Relaxed surfaces of VPRu (F-43m)

Miller indices refer to the conventional cell with roughly a = 5.6 Å. A slab's termination, or an adsorbate's site, needn't be the most stable one. Unless it was free, the lattice is the bulk crystal's, which may come from another functional.

A (111) slab (5 P, 5 Ru and 5 V atoms), relaxed in r2SCAN with the first 5 atoms held:
15
Lattice="3.9681 0 0 -1.9841 3.4365 0 0 0 29.1399" pbc="T T F"
V 0 2.291 12.14
P 0 0 13.76
Ru 0 2.291 14.57
V 1.984 1.146 15.38
P 0 2.291 17
P 0 2.291 7.598
Ru 1.984 1.146 8.151
V 0 0 8.897
P 1.984 1.146 10.536
Ru 0 0 11.34
Ru 1.984 1.146 17.81
V 0 0 18.589
P 1.984 1.146 20.301
Ru 0 0 20.993
V 0 2.291 21.737

A (210) slab (20 P, 20 Ru and 20 V atoms), relaxed in r2SCAN:
60
Lattice="5.6118 0 0 0 12.5483 0 0 0 27.1083" pbc="T T F"
P 3.185 4.066 7.651
Ru 1.383 8.197 8.037
Ru 4.159 2.009 8.052
V 0.077 0.047 8.504
P 2.911 0.054 8.49
V 2.885 6.293 8.511
P 5.606 6.323 8.565
V 1.601 10.665 8.985
Ru 1.453 4.456 9.204
Ru 4.332 10.695 9.158
P 2.907 8.753 9.736
P 0.05 2.55 9.793
V 2.83 2.502 9.769
V 0.007 8.691 9.788
Ru 1.413 0.59 10.393
Ru 4.172 6.855 10.47
V 0 5.008 11.03
P 0.014 11.285 11.04
V 2.909 11.304 11.041
P 2.778 4.998 11.074
Ru 1.437 9.434 11.611
Ru 4.221 3.135 11.69
V 0.037 1.262 12.285
P 2.822 1.253 12.291
P 0.024 7.53 12.31
V 2.799 7.526 12.296
Ru 1.412 5.639 12.945
Ru 4.255 11.932 12.946
V 0.022 10.036 13.544
P 2.82 10.035 13.537
P 0.014 3.768 13.571
V 2.827 3.767 13.564
Ru 1.449 1.871 14.163
Ru 4.218 8.164 14.163
P 0.016 0.002 14.817
P 2.83 6.273 14.798
V 5.605 6.277 14.813
V 2.843 12.541 14.824
Ru 1.415 10.668 15.418
Ru 4.243 4.369 15.497
P 5.584 8.805 16.034
V 0.103 2.499 16.067
P 2.82 2.518 16.068
V 2.805 8.795 16.078
Ru 1.366 6.948 16.639
Ru 4.219 0.665 16.715
V 2.813 5.112 17.32
V 0.024 11.301 17.339
P 2.855 11.254 17.315
P 0.101 5.05 17.372
Ru 4.259 9.348 17.905
Ru 1.526 3.109 17.951
V 4.407 3.138 18.123
P 2.8 7.481 18.543
P 0.106 1.201 18.618
V 2.882 1.208 18.604
V 0.079 7.511 18.597
Ru 4.189 5.606 19.071
Ru 1.353 11.794 19.056
P 0.379 9.737 19.457

A (331) slab (20 P, 20 Ru and 20 V atoms), relaxed in r2SCAN with the first 22 atoms held:
60
Lattice="7.9363 0 0 1.9841 8.6484 0 0 0 27.4343" pbc="T T F"
P 1.984 6.828 11.786
P 5.952 6.828 11.786
Ru 3.968 5.462 12.108
Ru 7.936 5.462 12.108
V 1.984 4.097 12.43
V 5.952 4.097 12.43
P 1.984 1.366 13.073
P 5.952 1.366 13.073
Ru 0 0 13.395
Ru 3.968 0 13.395
V 3.968 7.283 13.717
V 7.936 7.283 13.717
P 3.968 4.552 14.361
P 7.936 4.552 14.361
Ru 1.984 3.186 14.683
Ru 5.952 3.186 14.683
V 3.968 1.821 15.005
V 7.936 1.821 15.005
P 1.984 7.738 15.648
P 5.952 7.738 15.648
Ru 3.968 6.372 15.97
Ru 7.936 6.372 15.97
P 1.961 5.666 8.195
P 5.984 5.652 8.188
Ru 7.946 4.359 8.393
Ru 3.97 4.506 8.404
V 5.889 3.019 8.545
V 2.058 3.036 8.555
V 7.931 1.651 8.884
P 2.012 0.421 9.2
P 5.925 0.414 9.187
Ru 1.981 7.667 9.508
Ru 5.953 7.694 9.52
V 7.936 6.344 9.793
V 3.967 6.376 9.837
P 3.97 3.605 10.554
P 7.937 3.634 10.579
Ru 1.962 2.263 10.818
Ru 5.975 2.257 10.812
V 3.968 0.888 11.105
V 7.937 0.844 11.207
V 1.983 4.999 16.302
V 5.952 5.016 16.364
P 1.977 2.286 16.941
P 5.959 2.329 16.973
Ru 3.973 0.973 17.209
Ru 7.933 0.952 17.243
V 3.977 8.201 17.584
V 7.931 8.211 17.588
P 3.958 5.396 18.262
P 7.942 5.402 18.259
Ru 5.958 4.103 18.525
Ru 1.972 4.086 18.55
V 3.954 2.648 18.882
V 7.949 2.615 18.914
P 1.987 8.639 19.473
P 3.971 0.264 19.57
Ru 4.022 7.288 19.607
Ru 7.891 7.287 19.615
V 1.982 5.986 19.963

A (311) slab (9 P, 9 Ru and 9 V atoms), relaxed in r2SCAN with the first 12 atoms held:
27
Lattice="3.9681 0 0 -1.9841 6.5804 0 0 0 29.3652" pbc="T T F"
V 1.984 0.598 11.933
Ru 0 4.786 12.356
P 0 2.393 12.779
V 1.984 4.188 13.625
Ru 1.984 1.795 14.048
P 0 5.982 14.471
V 0 1.196 15.317
Ru 1.984 5.384 15.74
P 1.984 2.991 16.163
V 0 4.786 17.009
Ru 0 2.393 17.432
P 0 0 17.855
Ru 1.984 0.797 7.497
P 0 5.051 7.865
V 0 0.071 8.552
Ru 1.984 4.275 8.976
P 1.984 1.906 9.482
V 0 3.599 10.193
Ru 0 1.207 10.683
P 1.984 5.376 11.092
V 1.984 1.814 18.776
Ru 0 5.993 19.063
P 0 3.687 19.524
V 1.984 5.553 20.486
Ru 1.984 3.173 20.832
P 1.984 0.507 21.198
V 0 1.913 21.16

A (311) slab (9 P, 9 Ru and 9 V atoms), relaxed in r2SCAN with the first 12 atoms held:
27
Lattice="3.9681 0 0 -1.9841 6.5804 0 0 0 29.3652" pbc="T T F"
V 1.984 0.598 11.933
Ru 0 4.786 12.356
P 0 2.393 12.779
V 1.984 4.188 13.625
Ru 1.984 1.795 14.048
P 0 5.982 14.471
V 0 1.196 15.317
Ru 1.984 5.384 15.74
P 1.984 2.991 16.163
V 0 4.786 17.009
Ru 0 2.393 17.432
P 0 0 17.855
Ru 1.984 0.783 7.491
P 0 5.055 7.883
V 0 0.081 8.555
Ru 1.984 4.263 8.973
P 1.984 1.897 9.479
V 0 3.598 10.194
Ru 0 1.208 10.684
P 1.984 5.375 11.087
V 1.984 1.84 18.658
Ru 0 5.976 19.111
P 0 3.613 19.658
V 0 1.112 20.183
V 1.984 5.355 20.543
Ru 1.984 2.75 20.764
P 1.984 0.34 21.389
